Relaxed surfaces of AgCd2InS4 (Cm)

Miller indices refer to the conventional cell with roughly a = 15.4 Å, b = 4.2 Å, c = 7.3 Å, beta = 117.6°. A slab's termination, or an adsorbate's site, needn't be the most stable one. Unless it was free, the lattice is the bulk crystal's, which may come from another functional.

A (010) slab with C added as an adsorbate (Ag4CCd8In4S16, net moment 2 μB), relaxed in RPBE with the first 16 atoms held:
33
Lattice="7.3787 0 0 0.2808 13.7861 0 0 0 20.7333" pbc="T T F"
S 7.309 2.668 5.633
S 2.726 5.92 5.712
S 2.815 12.947 5.862
S 0.254 9.34 5.958
Cd 2.15 3.504 6.285
Ag 0.297 0.311 6.373
Cd 2.401 10.598 6.5
In 0.765 7.022 6.605
Cd 6.329 3.298 7.84
In 4.061 13.67 7.87
S 3.779 2.477 8.022
Ag 3.671 6.807 7.951
Cd 6.273 10.251 8.003
S 6.423 12.839 8.036
S 6.424 6.061 8.141
S 3.862 9.397 8.167
S 7.417 2.527 10.095
S 2.83 12.907 10.068
Cd 2.481 3.341 10.247
S 2.592 5.924 10.201
S 0.264 9.395 10.172
Ag 7.479 13.715 10.276
In 0.212 6.789 10.381
Cd 2.794 10.18 10.393
In 4.225 0.035 11.651
Ag 4.253 7.133 11.739
Cd 6.036 10.378 11.921
C 6.247 6.284 12.043
Cd 6.099 3.261 12.1
S 3.728 2.342 12.322
S 6.524 12.811 12.519
S 3.838 9.472 12.561
S 6.629 5.369 13.396
